Relaxed crystal structures

Cs2PdP2 (Cmcm), relaxed in r2SCAN+rVV10:
{"group": "Cmcm", "cell": {"a": 10.819, "b": 8.708, "c": 6.317}, "sites": [["Cs", "8g", 0.1975, 0.41, 0.25], ["Pd", "4c", 0, 0.0499, 0.25], ["P", "8f", 0, 0.7973, 0.0775]]}

Cs2PdP2 (Cmcm), relaxed in r2SCAN+rVV10:
{"group": "Cmcm", "cell": {"a": 6.101, "b": 17.669, "c": 5.796}, "sites": [["Cs", "4c", 0, 0.2803, 0.25], ["Cs", "4c", 0, 0.5728, 0.25], ["Pd", "4c", 0, 0.0129, 0.25], ["P", "8f", 0, 0.8883, 0.0618]]}

CsNaPdP2 (C2/m), relaxed in r2SCAN+rVV10:
{"group": "C2/m", "cell": {"a": 11.755, "b": 6.732, "c": 7.808, "beta": 87.22}, "sites": [["Pd", "4e", 0.25, 0.25, 0], ["Na", "4g", 0, 0.2683, 0], ["P", "4i", 0.3268, 0, 0.1863], ["P", "4i", 0.1459, 0, 0.1658], ["Cs", "4i", 0.3208, 0.5, 0.3751]]}

CsNaPdP2 (Cmcm), relaxed in r2SCAN+rVV10:
{"group": "Cmcm", "cell": {"a": 5.76, "b": 16.336, "c": 5.779}, "sites": [["Cs", "4c", 0, 0.7886, 0.25], ["Na", "4c", 0, 0.4554, 0.25], ["Pd", "4a", 0, 0, 0], ["P", "8g", 0.1875, 0.0982, 0.25]]}
